Relaxed structures: R-3m BaGeF6(01-12) on C2/m MgV2O6(001)

2 cells of BaGeF6(01-12) on 4 of MgV2O6(001), with [2-1-10] along [010]; the film is strained by −4.0% and −4.6% in the plane and +3.6% along its normal. The learned potential PET-MAD placed the film on the substrate, for up to three pairs of terminations. DFT then relaxed up to 6 Å on each side of the interface, with the rest of the substrate held and the rest of the film rigid, and the same atoms of each slab alone.

The interface (12 Ba, 72 F, 12 Ge, 12 Mg, 72 O and 24 V atoms), relaxed in r2SCAN+rVV10:
204
Lattice="-6.9376 0 0 0 -9.2424 0 0 0 51.84" pbc="T T F"
O -5.202 -8.192 6.813
O -1.734 -8.192 6.813
O -6.937 -3.571 6.813
O -3.468 -3.571 6.813
V -6.934 -7.957 7.46
V -3.466 -7.957 7.46
V -5.2 -3.336 7.46
V -1.731 -3.336 7.46
O -6.933 -6.405 7.937
O -3.464 -6.405 7.937
O -5.199 -1.784 7.937
O -1.73 -1.784 7.937
O -6.934 -8.873 8.86
O -3.466 -8.873 8.86
O -5.2 -4.252 8.86
O -1.731 -4.252 8.86
Mg -3.472 -5.304 9.622
Mg -0.003 -5.304 9.622
Mg -5.207 -0.683 9.622
Mg -1.738 -0.683 9.622
O -5.202 -6.439 10.326
O -1.733 -6.439 10.326
O -6.936 -1.818 10.326
O -3.468 -1.818 10.326
O -5.202 -8.888 11.364
O -1.733 -8.888 11.364
O -6.936 -4.267 11.364
O -3.467 -4.267 11.364
V -5.202 -7.269 11.77
V -1.733 -7.269 11.77
V -6.936 -2.647 11.77
V -3.467 -2.647 11.77
O -3.469 -7.018 12.316
O 0 -7.018 12.316
O -5.203 -2.397 12.316
O -1.734 -2.397 12.316
O -5.203 -5.579 13.064
O -1.734 -5.579 13.064
O -3.469 -0.958 13.064
O 0 -0.958 13.064
V -3.469 -5.316 13.598
V 0 -5.316 13.598
V -5.203 -0.694 13.598
V -1.734 -0.694 13.598
O -5.203 -8.306 13.994
O -1.734 -8.306 13.994
O -3.469 -3.685 13.994
O 0 -3.685 13.994
O -3.469 -6.146 15.055
O 0 -6.146 15.055
O -5.203 -1.525 15.055
O -1.734 -1.525 15.055
Mg -5.203 -7.28 15.729
Mg -1.734 -7.28 15.729
Mg -3.469 -2.659 15.729
Mg 0 -2.659 15.729
O -3.469 -8.414 16.402
O 0 -8.414 16.402
O -5.203 -3.792 16.402
O -1.734 -3.792 16.402
O -5.203 -6.253 17.464
O -1.734 -6.253 17.464
O -3.469 -1.632 17.464
O 0 -1.632 17.464
V -5.203 -4.623 17.86
V -1.734 -4.623 17.86
V -3.469 -0.001 17.86
V 0 -0.001 17.86
O -5.203 -8.981 18.393
O -1.734 -8.981 18.393
O -3.469 -4.359 18.393
O 0 -4.359 18.393
O -3.469 -7.541 19.142
O 0 -7.541 19.142
O -5.203 -2.92 19.142
O -1.734 -2.92 19.142
V -5.206 -7.281 19.668
V -1.731 -7.293 19.698
V -3.466 -2.661 19.669
V -0.004 -2.672 19.698
O -5.223 -5.653 20.056
O -1.715 -5.681 20.127
O -0.02 -1.061 20.125
O -3.448 -1.032 20.053
O -5.227 -8.093 21.119
O -1.712 -8.144 21.136
O -3.444 -3.471 21.122
O -0.022 -3.523 21.136
Mg -5.199 -4.663 21.788
Mg -3.474 -0.041 21.783
Mg -6.902 -9.23 21.868
Mg -1.77 -4.606 21.872
O -3.492 -5.749 22.436
O -5.177 -1.133 22.429
O -0.013 -5.632 22.764
O -1.727 -1.004 22.767
O -3.591 -8.252 23.447
O -5.099 -3.629 23.453
O -6.861 -8.072 23.572
O -1.802 -3.442 23.58
V -3.499 -6.673 23.843
V -5.175 -2.048 23.84
V -0.045 -6.559 24.141
V -1.689 -1.927 24.147
O -1.88 -6.448 24.542
O -6.79 -1.799 24.542
O -5.052 -6.349 24.727
O -3.623 -1.732 24.729
F -0.2 -4.833 25.639
F -1.591 -0.188 25.662
F -0.034 -7.4 26.305
F -1.636 -2.711 26.311
Ge -0.771 -4.046 27.132
F -6.109 -3.229 27.143
Ge -0.979 -8.666 27.151
F -2.507 -7.732 27.163
F -2.345 -4.907 27.181
F -6.411 -0.398 27.22
Ba -4.617 -6.246 27.356
Ba -4.084 -1.649 27.353
F -0.032 -5.4 28.101
F -1.809 -0.715 28.136
F -0.559 -7.974 28.781
F -1.129 -3.334 28.767
F -4.429 -8.689 28.996
F -4.288 -4.09 29.014
F -3.067 -6.802 29.903
F -5.59 -2.16 29.909
F -5.538 -6.693 30.004
F -3.116 -2.118 29.992
Ge -4.332 -7.86 30.599
Ba -0.896 -5.54 30.58
Ge -4.348 -3.245 30.607
Ba -0.845 -0.92 30.573
F -3.108 -8.993 31.226
F -5.566 -8.971 31.264
F -3.133 -4.381 31.265
F -5.596 -4.341 31.252
F -0.88 -7.877 32.114
F -0.88 -3.256 32.114
F -4.326 -7.069 32.233
F -4.326 -2.448 32.233
F -6.568 -6.046 33.138
F -6.568 -1.425 33.138
F -2.079 -5.977 33.156
F -2.079 -1.356 33.156
Ge -0.869 -7.146 33.768
Ba -4.339 -4.836 33.768
Ge -0.869 -2.525 33.768
Ba -4.339 -0.215 33.768
F -6.597 -8.318 34.379
F -2.11 -8.245 34.399
F -6.597 -3.696 34.379
F -2.11 -3.624 34.399
F -4.349 -7.223 35.303
F -4.349 -2.602 35.303
F -0.857 -6.415 35.422
F -0.857 -1.794 35.422
F -3.099 -5.392 36.327
F -5.548 -5.323 36.345
F -3.099 -0.771 36.327
F -5.548 -0.702 36.345
Ba -0.87 -8.803 36.956
Ge -4.338 -6.493 36.957
Ba -0.87 -4.182 36.956
Ge -4.338 -1.871 36.957
F -3.129 -7.664 37.568
F -5.578 -7.591 37.587
F -5.578 -2.97 37.587
F -3.129 -3.043 37.568
F -0.88 -6.569 38.491
F -0.88 -1.948 38.491
F -4.326 -5.761 38.61
F -4.326 -1.14 38.61
F -2.001 -9.176 39.528
F -6.491 -4.732 39.451
F -2.001 -4.555 39.528
F -6.491 -0.111 39.451
Ge -0.831 -5.771 40.104
Ge -0.831 -1.149 40.104
Ba -4.319 -8.129 40.248
Ba -4.319 -3.508 40.248
F -6.649 -7.019 40.717
F -6.649 -2.398 40.717
F -2.159 -6.738 40.813
F -2.159 -2.117 40.813
F -0.665 -4.995 41.74
F -0.665 -0.374 41.74
F -4.536 -5.838 41.921
F -4.536 -1.217 41.921
F -2.986 -8.699 42.662
F -2.986 -4.078 42.662
F -5.435 -8.355 42.848
F -5.435 -3.734 42.848
Ba -0.841 -7.347 43.245
Ba -0.841 -2.726 43.245
Ge -4.32 -5.01 43.538
Ge -4.32 -0.389 43.538
F -3.075 -6.207 44.021
F -3.075 -1.586 44.021
F -5.778 -5.863 44.18
F -5.778 -1.242 44.18
F -4.085 -8.729 45.004
F -4.085 -4.108 45.004

The strained slab of R-3m BaGeF6(01-12) alone (12 Ba, 72 F and 12 Ge atoms), relaxed in r2SCAN+rVV10:
96
Lattice="-6.9376 0 0 0 -9.2424 0 0 0 33.6" pbc="T T F"
F -1.143 -4.902 7.224
F -1.151 -0.279 7.227
F -6.354 -7.806 8.072
F -6.348 -3.187 8.077
F -2.1 -2.789 8.247
F -2.106 -7.412 8.256
Ge -0.886 -8.641 8.704
Ge -0.885 -4.021 8.701
Ba -4.365 -6.284 8.949
Ba -4.36 -1.663 8.948
F -6.726 -5.321 9.368
F -6.72 -0.697 9.365
F -2.225 -4.942 9.567
F -2.222 -0.32 9.573
F -0.645 -7.835 10.326
F -0.649 -3.213 10.325
F -4.539 -8.639 10.415
F -4.54 -4.017 10.414
F -3.043 -6.905 11.354
F -5.482 -6.614 11.45
F -3.047 -2.28 11.355
F -5.482 -1.991 11.447
Ba -0.887 -5.531 11.945
Ba -0.887 -0.91 11.946
Ge -4.372 -7.871 12.058
Ge -4.374 -3.25 12.058
F -3.206 -9.087 12.636
F -3.203 -4.462 12.639
F -5.653 -8.907 12.709
F -5.656 -4.284 12.713
F -0.88 -7.883 13.553
F -0.88 -3.262 13.553
F -4.326 -7.075 13.671
F -4.326 -2.454 13.671
F -6.567 -6.052 14.577
F -2.079 -5.983 14.595
F -6.567 -1.431 14.577
F -2.079 -1.362 14.595
Ge -0.869 -7.152 15.207
Ba -4.338 -4.842 15.206
Ge -0.869 -2.531 15.207
Ba -4.338 -0.221 15.206
F -6.597 -8.324 15.818
F -2.109 -8.251 15.837
F -6.597 -3.703 15.818
F -2.109 -3.63 15.837
F -4.348 -7.229 16.741
F -4.348 -2.608 16.741
F -0.857 -6.421 16.86
F -0.857 -1.8 16.86
F -3.099 -5.399 17.765
F -5.548 -5.33 17.783
F -3.099 -0.778 17.765
F -5.548 -0.708 17.783
Ba -0.87 -8.809 18.394
Ge -4.338 -6.499 18.395
Ba -0.87 -4.188 18.394
Ge -4.338 -1.878 18.395
F -3.128 -7.67 19.006
F -5.578 -7.598 19.025
F -5.578 -2.976 19.025
F -3.128 -3.049 19.006
F -0.88 -6.576 19.93
F -0.88 -1.954 19.93
F -4.326 -5.768 20.048
F -4.326 -1.147 20.048
F -6.491 -4.738 20.889
F -6.491 -0.117 20.889
F -2 -9.182 20.966
F -2 -4.561 20.966
Ge -0.831 -5.777 21.542
Ge -0.831 -1.155 21.542
Ba -4.319 -8.135 21.686
Ba -4.319 -3.514 21.686
F -6.649 -7.025 22.155
F -6.649 -2.404 22.155
F -2.159 -6.744 22.251
F -2.159 -2.123 22.251
F -0.665 -5.002 23.178
F -0.665 -0.381 23.178
F -4.536 -5.844 23.359
F -4.536 -1.223 23.359
F -2.986 -8.705 24.1
F -2.986 -4.084 24.1
F -5.434 -8.362 24.286
F -5.434 -3.741 24.286
Ba -0.841 -7.353 24.684
Ba -0.841 -2.732 24.684
Ge -4.32 -5.016 24.976
Ge -4.32 -0.395 24.976
F -3.075 -6.213 25.459
F -3.075 -1.592 25.459
F -5.778 -5.869 25.618
F -5.778 -1.248 25.618
F -4.085 -8.735 26.443
F -4.085 -4.114 26.443
